Relaxed structures from a DFT study of these cases:
- bulk tetragonal (P4mm) PbTiO3; stress-free
- bulk fcc Rh; stress-free
- a shorted capacitor of tetragonal (P4mm) PbTiO3 (001) between Rh(001) electrodes; 17 cation planes thick, ending in TiO2, fcc Rh strained to fit the film, abrupt single-domain model

They can include metastable forms, forms that only their symmetry keeps from distorting, and reference structures, such as a clean host or a free molecule. Many lattices were held, and may come from another functional. Learned potentials proposed many of the starting structures, and made any amorphous part.

A periodic stack of film and electrode (26 O, 8 Pb, 10 Rh and 9 Ti atoms), relaxed in r2SCAN+rVV10 with its third lattice vector free:
53
Lattice="3.8785 0 0 0 3.8785 0 0 0 44.2121" pbc="T T T"
O 1.939 0 1.663
O 0 1.939 1.663
Ti 1.939 1.939 1.939
O 1.939 1.939 3.742
Pb 0 0 4.095
O 1.939 0 5.763
O 0 1.939 5.763
Ti 1.939 1.939 6.037
O 1.939 1.939 7.839
Pb 0 0 8.194
O 1.939 0 9.863
O 0 1.939 9.863
Ti 1.939 1.939 10.137
O 1.939 1.939 11.938
Pb 0 0 12.289
O 1.939 0 13.958
O 0 1.939 13.958
Ti 1.939 1.939 14.23
O 1.939 1.939 16.032
Pb 0 0 16.382
O 1.939 0 18.048
O 0 1.939 18.048
Ti 1.939 1.939 18.319
O 1.939 1.939 20.122
Pb 0 0 20.472
O 1.939 0 22.138
O 0 1.939 22.138
Ti 1.939 1.939 22.407
O 1.939 1.939 24.213
Pb 0 0 24.547
O 1.939 0 26.214
O 0 1.939 26.214
Ti 1.939 1.939 26.466
O 1.939 1.939 28.292
Pb 0 0 28.574
O 1.939 0 30.231
O 0 1.939 30.231
Ti 1.939 1.939 30.459
Rh 1.939 0 32.348
Rh 0 1.939 32.348
Rh 0 0 34.196
Rh 1.939 1.939 34.248
Rh 1.939 0 36.071
Rh 0 1.939 36.071
Rh 1.939 1.939 37.921
Rh 0 0 37.983
Rh 1.939 0 39.774
Rh 0 1.939 39.774
O 1.939 0 41.801
O 0 1.939 41.801
Ti 1.939 1.939 42.056
O 1.939 1.939 43.862
Pb 0 0 44.202
